Relaxed structures: amorphous Sb50As17Se33

A learned potential made each cell by melting and quenching, and DFT then relaxed it at 0 K.

A cell of the glass, with its volume free (As17Sb49Se32), relaxed in r2SCAN+rVV10:
98
Lattice="14.2395 0 0 0 14.2395 0 0 0 14.2395" pbc="T T T"
Sb 8.226 13.691 0.003
Sb 2.506 4.206 0.337
Sb 2.871 8.976 0.438
Sb 13.108 6.828 0.519
Sb 7.955 10.102 0.493
Se 2.548 0.818 0.58
Sb 9.287 7.343 0.701
Se 5.362 8.307 0.788
Se 4.996 4.539 1.096
Sb 0.115 13.978 1.144
Se 7.879 5.603 2.145
Se 11.419 14.011 2.217
Sb 0.798 5.385 2.356
Sb 5.304 1.464 2.478
Se 11.434 3.952 2.506
Se 0.184 2.172 2.618
Sb 13.798 10.268 2.72
Sb 5.139 6.51 2.842
Se 7.776 2.111 2.994
As 12.729 7.797 2.984
Se 5.67 13.102 3.021
Sb 8.283 13.544 3.014
Se 2.499 7.209 3.078
As 10.298 7.928 3.127
Se 8.502 10.613 3.344
Sb 11.624 11.937 3.831
Sb 1.492 13.034 3.782
Sb 2.476 3.13 3.905
Sb 9.833 5.418 4.017
Sb 12.196 1.936 4.079
As 2.986 10.837 4.41
Sb 6.628 9.278 4.559
Se 4.873 4.404 5.051
As 0.821 9.875 5.113
Sb 3.28 0.592 5.151
Sb 7.208 3.264 5.53
Sb 13.477 13.347 5.564
Sb 1.173 7.298 5.944
Se 7.988 7.345 5.887
Se 13.206 3.673 6.131
Sb 12.429 6.949 6.095
Se 11.711 9.522 6.107
Se 3.97 8.448 6.206
As 4.213 12.136 6.243
As 8.554 12.501 6.27
As 5.973 1.039 6.368
Se 10.132 1.704 6.408
Sb 1.473 3.618 6.581
Sb 6.546 10.783 7.026
Sb 13.652 10.938 7.213
Se 1.878 1.079 7.338
Sb 5.943 6.389 7.373
As 10.537 12.04 7.771
Sb 8.056 0.312 7.904
Se 2.754 11.726 8.068
Sb 4.66 2.517 8.192
Sb 11.908 1.382 8.253
Se 6.936 4.023 8.376
Sb 9.88 5.27 8.386
Se 0.837 8.338 8.36
Sb 3.357 9.157 8.583
Se 12.099 6.61 8.696
Sb 9.492 10.02 9.163
Se 6.749 7.777 9.521
Se 6.449 12.92 9.458
Se 3.689 6.027 9.571
As 10.425 13.761 9.588
Sb 1.164 5.43 9.69
As 10.672 3.202 9.941
Se 14.219 13.108 9.859
As 11.854 10.053 10.461
Sb 5.27 1.027 10.705
Sb 8.777 6.609 10.747
As 1.429 2.934 10.808
Sb 8.448 2.022 10.917
Sb 8.3 11.879 11.077
Sb 12.141 12.584 11.324
Se 3.753 13.132 11.369
Sb 0.655 9.319 11.507
Se 3.639 3.015 11.775
Sb 4.698 7.037 11.805
Sb 11.665 4.736 11.934
Sb 1.23 14.2 11.899
As 0.503 6.684 11.972
Sb 3.538 9.738 11.976
Se 6.981 9.921 12.141
Sb 7.46 4.43 12.152
As 11.243 9.08 12.674
Sb 14.069 3.457 12.982
As 9.874 1.27 13.093
Se 13.134 1.048 13.233
As 2.517 6.579 13.337
Se 0.885 12.121 13.472
As 13.475 9.337 13.811
Sb 5.967 1.123 13.927
Sb 9.738 3.898 13.957
Sb 4.126 13.123 14.031
Se 10.456 10.872 14.135

A cell of the glass, with its volume free (As17Sb51Se34), relaxed in r2SCAN+rVV10:
102
Lattice="14.4543 0 0 0 14.4543 0 0 0 14.4543" pbc="T T T"
Se 10.357 3.133 0.358
Sb 1.965 10.54 0.683
Sb 8.245 11.821 0.656
As 6.889 5.263 0.853
Se 6.742 1.357 1.023
Sb 3.72 1.96 1.491
Sb 1.816 6.466 1.508
Sb 1.807 13.337 1.509
Se 9.285 8.282 1.703
Se 5.868 12.214 1.819
Sb 12.046 4.345 2.035
Sb 13.614 7.55 1.995
Se 5.315 7.988 1.988
Sb 8.333 3.348 2.123
Se 1.111 2.441 2.15
Sb 12.843 11.425 2.21
Sb 12.684 1.46 2.725
Sb 3.004 8.826 2.855
Se 4.531 3.82 3.064
As 14.242 13.41 3.293
Sb 7.017 14.356 3.497
Sb 6.716 9.606 3.55
Se 10.597 11.632 3.615
Se 10.206 1.068 3.655
As 10.144 4.939 3.838
Sb 10.634 7.583 3.849
Sb 14.32 9.578 3.956
Se 4.478 0.043 4.087
Se 0.067 5.411 4.285
Sb 1.278 3.079 4.68
Se 7.384 2.172 5.012
Sb 11.283 13.672 5.143
Se 3.31 6.023 5.19
As 8.406 8.255 5.206
Se 13.409 1.979 5.253
Sb 4.829 2.423 5.309
Se 4.871 9.603 5.383
Sb 1.329 12.188 5.406
As 7.291 6.147 5.495
Se 7.411 12.36 5.514
Sb 12.14 9.839 5.804
Sb 11.739 4.561 6.053
Sb 1.125 6.945 6.307
Se 2.062 0.013 6.471
Sb 5.07 6.996 6.814
Sb 5.101 12.641 6.833
As 13.545 12.28 6.895
Se 10.068 2.861 7.209
Se 10.717 6.686 7.264
Sb 9.296 13.573 7.272
Sb 7.709 9.921 7.434
Se 5.432 0.566 7.834
Se 5.514 4.485 7.777
Se 2.312 10.551 7.829
Sb 8.42 5.61 7.943
Se 13.235 8.639 7.874
Sb 14.338 0.323 7.977
As 10.095 11.108 8.001
Sb 14.29 4.928 8.079
Se 1.683 3.2 8.54
Sb 14.447 10.71 8.916
Se 11.44 14.201 9.007
Sb 2.684 7.121 9.133
Se 6.1 11.581 9.069
Se 7.705 7.927 9.223
Sb 11.578 2.332 9.277
Sb 3.79 4.471 9.742
Se 7.368 2.576 9.828
Sb 3.155 12.744 9.807
Sb 6.812 14.399 9.941
Sb 14.07 6.735 10.333
As 0.61 13.646 10.32
Sb 4.465 8.982 10.387
Sb 9.546 11.673 10.56
Se 9.695 5.321 10.966
Se 4.512 0.154 11.348
Sb 9.446 2.714 11.327
As 12.059 4.966 11.251
Se 6.167 5.509 11.415
Sb 9.555 8.935 11.481
As 2.699 10.658 11.525
Sb 12.128 11.628 11.922
Sb 1.463 5.345 12.039
Sb 1.479 1.065 12.076
As 13.506 2.31 12.416
Se 11.385 14.013 12.714
Sb 5 7.418 12.776
As 7.242 12.731 12.796
Sb 6.288 3.586 13.275
Sb 7.394 8.878 13.419
As 1.79 7.56 13.506
As 4.122 10.795 13.553
As 0.491 13.469 13.606
Sb 12.317 5.959 13.694
Sb 13.771 8.556 13.714
Se 10.696 10.3 13.652
Se 3.713 3.583 13.842
As 14.346 4.164 13.868
Sb 4.892 13.358 13.957
Sb 8.739 0.13 14.117
As 13.086 0.556 14.157
Sb 8.941 6.548 14.186

A cell of the glass, with its volume free (As17Sb49Se32), relaxed in r2SCAN+rVV10:
98
Lattice="14.1366 0 0 0 14.1366 0 0 0 14.1366" pbc="T T T"
As 7.488 4.95 0.175
Sb 14.129 6.792 0.2
Sb 8.792 1.868 0.383
As 10.573 12.288 0.537
Se 2.467 3.119 0.575
Se 5.097 13.37 0.604
As 11.765 8.408 1.111
Sb 6.226 7.098 1.198
Sb 6.278 2.928 1.42
Se 2.225 7.095 1.545
Se 13.656 0.819 1.682
Sb 9.725 5.354 1.685
Sb 2.046 13.933 1.73
Sb 8.524 13.51 1.77
Sb 0.598 10.468 2.03
Se 5.051 9.997 2.153
Se 13.491 4.585 2.408
As 8.602 7.719 2.434
Sb 10.346 10.134 2.555
Sb 1.842 4.411 2.819
Sb 11.176 2.23 3.115
Se 12.601 11.675 3.114
Se 1.983 12.084 3.595
Se 5.776 0.464 3.743
Se 9.049 3.778 3.688
Sb 5.361 6.03 3.711
Se 9.954 0.026 3.877
Se 2.003 1.758 4.09
Sb 4.206 8.638 4.224
Sb 12.083 6.765 4.253
Se 0.2 8.117 4.323
Sb 7.573 11.414 4.495
Sb 4.467 2.547 4.572
Sb 7.864 7.023 4.902
As 5.286 12.702 5.161
Sb 10.612 9.019 5.343
Sb 13.112 10.384 5.513
As 12.121 2.218 5.667
As 13.916 3.876 5.699
Sb 13.603 14.123 5.706
As 6.576 9.244 5.757
Sb 8.105 1.457 6.439
Se 3.062 6.034 6.356
As 12.608 5.753 6.684
Se 2.253 10.048 6.69
Se 11.524 12.63 6.653
Sb 2.781 13.646 6.92
Sb 7.295 12.869 7.014
As 3.513 2.073 7.053
Se 6.339 4.668 7.063
Sb 10.007 5.182 7.09
Sb 1.13 7.703 7.205
Sb 10.526 1.025 8.018
Sb 0.935 3.143 8.015
Sb 8.559 9.687 7.954
As 0.511 0.493 8.139
Sb 4.627 6.152 8.455
Se 13.09 9.401 8.49
Sb 4.621 9.956 8.566
Sb 0.771 11.267 8.726
Sb 7.096 2.913 8.81
Sb 10.057 7.424 8.971
Sb 4.66 12.912 9.033
Sb 11.052 11.487 9.14
As 4.69 1.863 9.183
As 10.589 3.582 9.211
Se 2.117 7.531 9.714
Se 12.91 3.811 9.816
Se 9.454 13.559 9.797
Se 6.964 9.839 10.018
Sb 3.452 4.032 10.125
Sb 12.856 0.967 10.518
Sb 7.838 6.65 10.589
Sb 2.612 10.241 10.733
Sb 13.864 6.966 10.764
Se 12.987 12.303 10.787
Se 3.081 12.925 11.119
Sb 9.241 4.271 11.573
As 10.679 9.631 11.677
Se 5.355 4.345 11.848
Se 0.971 1.307 11.891
Se 7.586 0.954 12.375
As 1.25 5.339 12.391
Se 4.682 7.977 12.382
Sb 9.114 11.697 12.505
Se 11.124 5.824 12.569
As 0.228 8.847 12.617
Se 11.312 1.525 12.685
Sb 5.464 11.676 12.809
Sb 9.277 7.725 12.951
Sb 5.172 1.48 13.224
As 12.361 9.983 13.479
Sb 0.071 3.144 13.567
Sb 3.857 5.815 13.637
Sb 12.711 13.648 13.735
Sb 3.597 9.753 14.016
Se 7.527 10.358 14.05
Se 1.216 12.021 14.125

A cell of the glass, with its volume free (As17Sb51Se34), relaxed in r2SCAN+rVV10:
102
Lattice="14.4602 0 0 0 14.4602 0 0 0 14.4602" pbc="T T T"
Sb 2.545 4.264 0.172
Sb 12.278 4.436 0.253
Sb 7.944 4.775 0.365
Se 9.901 11.521 0.448
Sb 11.982 0.412 0.479
Se 5.532 11.715 0.608
Se 5.521 2.409 0.797
Se 9.844 3.111 1.058
As 2.392 9.905 1.125
Sb 11.886 10.112 1.31
Sb 5.558 7.319 1.617
Sb 0.92 2.295 1.651
Sb 11.494 7.158 1.736
Se 7.871 8.676 1.672
Sb 0.905 7.464 1.829
Sb 4.111 0.004 1.983
As 0.999 11.696 2.185
Se 2.777 5.763 2.34
Sb 7.862 1.231 2.567
Sb 4.556 9.835 2.722
Se 13.9 0.028 2.833
Sb 8.573 11.794 2.877
Se 13.941 4.082 3
Se 9.625 6.052 3.282
Se 3.03 1.973 3.428
As 2.831 12.504 3.61
Se 6.04 14.155 3.695
As 14.073 10.414 3.805
Sb 12.376 12.509 3.755
Se 9.623 14.051 3.78
Sb 11.969 2.568 3.889
Se 5.96 6.512 4.033
Se 10.281 10.257 4.05
Sb 8.107 8.093 4.233
Se 2.582 8.509 4.174
Se 7.952 3.093 4.426
Sb 1.68 0.068 4.982
Sb 10.722 4.838 5.454
Se 12.723 6.497 5.63
Se 6.893 11.315 5.648
Sb 1.451 10.62 5.748
Se 1.144 3.858 6.087
Sb 13.266 1.358 6.23
Sb 6.441 1.935 6.225
Se 4.898 4.054 6.222
As 12.285 13.269 6.328
As 3.876 14.398 6.507
Sb 3.001 7.321 6.582
Sb 4.518 11.662 6.913
Se 0.103 12.721 6.993
Sb 7.978 13.222 7.108
As 9.165 7.513 7.246
Sb 11.725 8.397 7.151
Se 0.799 8.596 7.352
Se 4.83 8.801 7.468
Se 11.483 2.751 7.61
Sb 3.037 3.127 7.741
Sb 14.375 4.863 8.182
Se 9.729 11.594 8.228
Sb 7.905 3.228 8.418
Sb 7.978 9.686 8.439
Sb 2.604 14.361 8.852
As 2.456 5.443 9.042
As 6.108 12.551 8.959
Sb 6.147 6.365 9.414
Se 8.794 1.042 9.542
Se 12.376 7.378 9.485
As 5.151 0.323 9.552
Sb 9.092 6.24 9.636
Se 2.71 11.807 9.601
As 11.997 13.916 9.721
Se 0.021 2.758 9.805
Sb 0.116 11.377 9.918
Sb 11.218 1.995 10.129
Sb 5.861 3.674 10.408
Sb 11.654 9.607 10.722
Sb 2.025 7.932 11
Sb 8.945 8.851 11.034
As 14.101 13.809 11.015
Sb 1.72 4.146 11.259
Se 5.346 9.792 11.475
As 0.078 6.234 11.755
Sb 10.685 12.808 11.796
Sb 7.776 12.862 11.803
Sb 5.989 7.353 12.097
Sb 4.797 14.126 12.115
Sb 8.128 3.4 12.242
Se 11.191 5.173 12.454
Sb 0.708 10.052 12.499
Se 2.657 1.038 12.616
Se 3.551 6.711 12.747
As 10.171 0.7 12.964
Sb 12.717 8.694 13.266
Sb 7.21 10.443 13.255
As 6.564 1.438 13.374
Sb 3.263 11.484 13.524
Sb 13.519 12.801 13.471
Se 13.457 2.242 13.723
Sb 9.764 6.889 13.851
As 8.222 14.187 14.123
As 0.367 5.794 14.168
Sb 1.629 13.828 14.434

A cell of the glass, with its volume free (As17Sb49Se32), relaxed in r2SCAN+rVV10:
98
Lattice="14.2859 0 0 0 14.2859 0 0 0 14.2859" pbc="T T T"
Sb 6.817 8.53 0.065
Sb 0.804 4.25 0.477
Se 7.088 4.769 0.781
As 4.772 10.107 0.845
As 10.991 4.957 0.934
Se 2.446 12.478 0.864
Se 7.358 12.58 0.926
Se 0.935 8.444 0.998
As 11.634 1.411 1.116
Se 5.528 1.223 1.288
Sb 1.566 1.533 1.256
As 12.775 3.516 1.781
Sb 8.402 10.161 1.9
Sb 4.958 3.73 1.971
Sb 11.788 7.159 2.228
As 9.49 1.688 2.409
Se 4.248 6.789 2.353
Sb 8.982 4.337 2.628
Sb 0.851 11.287 2.561
Sb 10.941 12.434 2.556
As 12.959 14.276 2.665
Se 9.264 7.53 3.074
Sb 1.779 7.083 3.224
Se 12.054 10.383 3.701
Sb 7.291 14.17 3.796
Sb 3.363 0.233 4.007
Sb 6.49 9.815 4.076
Se 2.187 2.623 4.155
As 5.88 6.581 4.176
Sb 2.498 9.639 4.329
Se 5.554 12.215 4.256
Sb 13.411 3.59 4.497
Sb 6.08 3.906 4.678
Se 1.345 12.993 4.678
Se 9.551 13.066 4.716
As 12.757 1.002 4.891
Sb 10.182 1.763 5.012
Se 10.977 4.375 4.983
Sb 8.806 7.283 5.72
Se 2.407 5.935 5.915
Sb 11.732 7.505 5.947
As 0.453 9.148 5.997
Sb 13.108 11.263 6.004
Sb 3.592 3.562 6.238
Sb 8.347 10.126 6.254
Sb 6.938 0.978 6.507
Sb 4.541 7.352 6.46
As 4.271 0.567 6.612
Sb 3.923 12.239 7.178
Se 11.542 9.703 7.459
Sb 1.267 0.911 7.562
Se 7.928 13.112 7.625
Se 14.167 3.103 7.732
Se 12.512 5.909 7.771
Sb 2.145 9.556 8.01
Se 9.167 4.413 8.08
Se 5.254 5.396 8.116
Se 6.65 9.604 8.2
As 13.828 13.338 8.326
Sb 10.61 0.79 8.384
Sb 7.668 6.383 8.848
Sb 6.036 12.055 9.176
Sb 1.804 12.12 9.344
Sb 8.516 2.422 9.558
Sb 12.761 7.844 9.582
Sb 12.502 2.546 9.696
Se 1.612 7.783 9.827
Se 4.914 0.975 9.915
Se 10.134 8.025 10.169
Sb 10.403 11.439 10.159
Sb 2.389 0.979 10.314
Sb 4.228 7.995 10.457
As 13.36 0.053 10.55
Se 12.849 10.681 10.707
Sb 1.89 3.79 10.847
As 10.925 13.989 10.819
Sb 5.894 3.484 11.007
Se 4.03 10.564 10.971
Se 7.162 6.026 11.336
Se 9.822 3.081 11.744
Se 13.039 6.414 11.851
Se 7.464 14.239 11.862
As 7.27 10.083 12.16
Sb 10.457 6.513 12.3
As 14.091 3.199 12.488
As 9.53 10.953 12.629
Se 3.877 7.154 12.878
Sb 3.8 3.865 12.997
Sb 0.788 12.899 12.973
Sb 7.664 2.34 13.134
Sb 13.326 9.599 13.098
Sb 5.563 11.872 13.25
Sb 2.72 9.405 13.556
Sb 9.264 13.47 13.557
As 14.075 0.992 13.652
Sb 3.696 1.087 13.667
Sb 10.794 8.757 14.244
Se 12.931 11.957 14.186

A cell of the glass, with its volume free (As17Sb51Se34), relaxed in r2SCAN+rVV10:
102
Lattice="14.5034 0 0 0 14.5034 0 0 0 14.5034" pbc="T T T"
Se 2.906 13.101 0.048
Se 8.655 9.282 0.129
Sb 9.155 12.77 0.166
Sb 7.675 1.976 0.278
As 2.874 4.729 0.311
Sb 11.947 7.642 0.29
Sb 3.013 2.023 0.674
Se 10.94 5.283 0.693
Sb 2.329 10.675 0.701
As 14.5 7.533 1.341
Sb 11.18 11.113 1.432
Sb 5.169 13.344 1.442
Sb 0.455 4.901 1.528
Se 5.408 10.738 1.727
Se 12.891 13.096 1.991
Se 11.202 1.89 2.128
Se 5.131 2.326 2.324
Se 6.709 5.941 2.527
Se 8.123 13.474 2.478
Sb 8.583 4.008 2.757
Sb 7.95 9.095 2.805
Se 3.58 7.862 2.917
Se 10.341 7.814 3.079
Sb 3.977 5.292 3.333
Se 2.172 14.311 3.52
Sb 0.478 1.794 3.609
Sb 9.425 11.489 3.723
Sb 11.373 14.297 3.744
Sb 13.969 7.849 3.993
Sb 12.275 4.364 4.062
Sb 13.474 10.689 4.442
Sb 4.122 1.237 4.551
Sb 9.833 5.775 4.646
Sb 1.873 11.12 4.642
Se 8.163 2.447 4.762
Sb 2.159 8.278 5.012
As 13.38 0.518 5.308
As 1.854 5.034 5.361
Se 5.335 5.29 5.6
Sb 5.807 12.509 5.6
As 1.969 2.586 5.677
Se 7.707 8.403 5.71
Sb 13.716 5.778 6.107
Sb 10.278 9.411 6.133
Sb 11.651 2.411 6.159
Sb 7.898 14.247 6.59
Se 11.228 7.106 7.049
Se 12.863 10.621 6.951
Sb 7.435 3.783 7.126
Sb 6.633 10.24 7.248
As 6.021 1.505 7.363
Sb 3.736 13.56 7.366
Sb 3.414 5.312 7.549
Sb 1.718 11.547 7.477
As 4.19 7.928 7.702
Se 13.362 3.33 7.912
As 9.134 10.956 8.04
Se 11.377 14.033 8.068
Sb 0.215 8.175 8.159
Sb 13.924 0.721 8.671
Se 9.562 3.162 8.676
As 2.55 9.41 8.973
As 8.257 7.041 9.105
As 7.864 13.447 9.15
Se 1.036 5.894 9.284
Sb 11.985 8.287 9.529
Se 5.87 4.38 9.552
As 6.253 0.763 9.742
Se 1.991 1.791 9.718
Sb 11.982 11.806 9.668
As 4.666 13.374 9.883
Sb 9.896 0.491 10.019
Sb 5.729 7.304 10.025
Sb 8.839 9.415 10.219
Se 14.393 12.753 10.255
Sb 11.584 5.595 10.51
Se 6.294 9.955 10.612
Se 12.692 1.606 10.84
Sb 7.995 3.676 10.871
Sb 2.565 6.993 11.165
As 9.035 6.145 11.321
Sb 0.743 3.338 11.482
Sb 2.694 14.372 11.485
Se 10.727 12.931 11.726
Se 12.224 9.737 11.856
Sb 0.352 9.91 11.973
Sb 3.334 4.4 12.194
Sb 13.326 14.118 12.451
As 13.061 6.29 12.729
As 4.374 1.525 12.827
As 0.717 7.464 13.02
Se 3.197 9.739 12.954
Se 9.743 2.162 13.136
Se 0.689 1.566 13.395
Sb 6.307 14.269 13.378
Se 6.358 3.947 13.608
Sb 6.159 9.965 13.732
Se 5.367 7.466 13.854
Sb 12.937 3.977 14.117
Se 14.412 11.173 14.192
Sb 11.126 0.426 14.472
Sb 7.537 6.209 14.498
